Relaxed structures: R-3c LaCuO3(01-12) on Pm-3m PrHg(100)

1 cell of LaCuO3(01-12) on 2 of PrHg(100), with [2-1-10] along [011]; the film is strained by +0.2% and −1.1% in the plane and +0.7% along its normal. The learned potential PET-MAD placed the film on the substrate, for up to three pairs of terminations. DFT then relaxed up to 6 Å on each side of the interface, with the rest of the substrate held and the rest of the film rigid, and the same atoms of each slab alone.

The interface (6 Cu, 8 Hg, 6 La, 18 O and 8 Pr atoms), relaxed in r2SCAN+rVV10:
46
Lattice="3.8251 3.8251 0 -3.8251 3.8251 0 0 0 40.32" pbc="T T F"
Hg -1.905 5.728 7.352
Hg 1.92 5.728 7.352
Pr 0.006 3.817 9.165
Pr 0.006 7.643 9.165
Hg -1.903 1.915 11.141
Hg -1.903 5.74 11.141
Pr 0 0 13.148
Pr 0 3.825 13.148
Hg -1.913 1.913 15.06
Hg 1.913 1.913 15.06
Pr 0 3.828 17.02
Pr 3.819 3.822 17.02
Hg -1.905 1.926 18.822
Hg 1.893 1.899 18.822
Pr 3.76 3.776 21.099
Pr 0.039 3.875 21.099
O -0.01 1.912 22.299
O -1.925 3.822 22.293
O 1.899 3.821 22.626
O -0.01 5.739 22.621
Cu -1.902 1.926 22.699
Cu 1.886 1.888 22.699
O 1.652 1.737 24.748
O -1.758 2.163 24.748
La -3.737 3.748 24.928
La 0.061 3.721 24.929
O 2.194 3.832 26.58
O -0.023 5.44 26.583
Cu 1.886 1.924 26.786
Cu 1.884 5.747 26.786
O -0.032 2.214 26.942
O -2.231 3.84 26.945
La -0.083 3.887 28.685
La 3.745 3.887 28.685
O 2.012 2.119 28.778
O 1.688 5.622 28.779
O -0.077 1.814 30.599
O -1.828 3.884 30.597
Cu 1.841 1.991 30.736
Cu 1.815 5.79 30.736
O 1.654 3.89 30.923
O -0.082 5.977 30.924
La -0.074 0.203 32.428
La -0.221 3.88 32.426
O 1.694 1.737 32.856
O -1.757 2.108 32.857

The slab of Pm-3m PrHg(100) alone (8 Hg and 8 Pr atoms), relaxed in r2SCAN+rVV10:
16
Lattice="3.8251 3.8251 0 -3.8251 3.8251 0 0 0 26.88" pbc="T T F"
Hg -1.905 5.728 6.665
Hg 1.92 5.728 6.665
Pr 0.006 3.817 8.478
Pr 0.006 7.643 8.478
Hg -1.903 1.915 10.455
Hg -1.903 5.74 10.455
Pr 0 0 12.461
Pr 0 3.825 12.461
Hg -1.913 1.913 14.374
Hg 1.913 1.913 14.374
Pr -0.002 0.001 16.26
Pr -0.002 3.826 16.26
Hg -1.915 1.915 18.264
Hg 1.91 1.915 18.264
Pr -0.003 0.003 19.93
Pr -0.003 3.828 19.93

The strained slab of R-3c LaCuO3(01-12) alone (6 Cu, 6 La and 18 O atoms), relaxed in r2SCAN+rVV10:
30
Lattice="3.8251 3.8251 0 -3.8251 3.8251 0 0 0 23.04" pbc="T T F"
Cu 1.881 1.912 6.549
Cu 1.887 5.743 6.55
O -0.029 1.891 6.744
O -1.918 3.828 6.744
O 1.871 3.828 6.802
O -0.03 5.753 6.802
La -0.028 3.824 8.368
La 3.8 3.827 8.368
O 1.792 1.847 8.651
O -1.873 2.007 8.651
O 2.076 3.842 10.425
O -0.043 5.548 10.426
Cu 1.878 1.937 10.498
Cu 1.862 5.745 10.499
O -0.044 2.088 10.693
O -2.116 3.843 10.693
La -0.072 3.867 12.329
La 3.756 3.867 12.329
O 2.023 2.099 12.422
O 1.699 5.602 12.422
O -0.066 1.794 14.243
O -1.817 3.864 14.241
Cu 1.852 1.971 14.38
Cu 1.826 5.77 14.38
O 1.665 3.87 14.567
O -0.071 5.957 14.568
La -0.063 0.183 16.072
La -0.21 3.86 16.07
O 1.705 1.717 16.5
O -1.746 2.088 16.501
